Relaxed surfaces of AgNa3Te2 (Ibam)

Miller indices refer to the conventional cell with roughly a = 7.1 Å, b = 14.5 Å, c = 7.5 Å. A slab's termination, or an adsorbate's site, needn't be the most stable one. Unless it was free, the lattice is the bulk crystal's, which may come from another functional.

A (010) slab (4 Ag, 12 Na and 8 Te atoms), relaxed in r2SCAN+rVV10:
24
Lattice="7.1542 0 0 0 7.6636 0 0 0 28.036" pbc="T T F"
Na 0 1.916 8.02
Na 0 5.748 8.02
Te 2.029 0 8.749
Te 5.126 3.832 8.749
Na 3.577 1.916 10.538
Na 3.577 5.748 10.538
Ag 0.167 0 10.658
Ag 6.987 3.832 10.658
Te 5.266 0 12.353
Te 1.888 3.832 12.353
Na 0 1.916 13.812
Na 0 5.748 13.812
Na 3.577 1.916 14.224
Na 3.577 5.748 14.224
Te 1.689 0 15.683
Te 5.465 3.832 15.683
Ag 3.744 0 17.378
Ag 3.41 3.832 17.378
Na 0 1.916 17.498
Na 0 5.748 17.498
Te 5.606 0 19.287
Te 1.548 3.832 19.287
Na 3.577 1.916 20.016
Na 3.577 5.748 20.016

A (141) slab (8 Ag, 24 Na and 16 Te atoms), relaxed in r2SCAN+rVV10 with the first 19 atoms held:
48
Lattice="10.484 0 0 4.522 12.5185 0 0 0 27.2988" pbc="T T F"
Te 8.798 5.971 11.486
Na 3.482 9.241 11.494
Na 3.842 3.131 11.72
Ag 10.124 8.149 12.213
Na 1.401 0.649 12.705
Na 6.283 7.057 12.931
Te 11.45 10.327 12.939
Te 5.997 10.138 13.063
Na 6.643 0.946 13.157
Ag 2.441 5.964 13.649
Na 8.724 10.983 14.142
Te 9.369 1.791 14.236
Te 3.916 1.602 14.36
Na 9.084 4.872 14.368
Na 13.966 11.28 14.594
Ag 5.242 3.78 15.086
Na 11.525 8.798 15.578
Na 1.401 2.687 15.805
Te 6.568 5.958 15.812
Na 5.594 10.497 7.182
Te 8.309 10.579 8.281
Te 13.539 10.483 8.626
Na 3.821 1.042 8.703
Ag 8.2 0.484 9.017
Na 9.047 7.981 9.318
Ag 4.837 12.223 9.715
Te 1.358 2.156 9.972
Na 6.255 5.031 10.033
Te 6.347 2.043 10.085
Na 10.717 11.201 10.138
Ag 6.999 10.493 10.62
Na 11.587 5.114 10.652
Na 9.12 2.705 11.302
Te 3.774 6.183 11.341
Te 11.574 5.726 15.904
Na 6.367 9.094 16.079
Na 7.567 3.22 16.731
Te 9.053 9.926 17.043
Ag 9.395 1.041 17.138
Na 3.803 6.442 17.055
Te 3.587 9.465 17.16
Na 9.117 6.998 17.334
Na 4.292 0.472 17.486
Ag 5.128 11.484 17.868
Na 11.63 10.823 18.367
Te 1.484 1.366 18.521
Te 7.108 1.235 18.774
Na 9.617 1.23 20.275
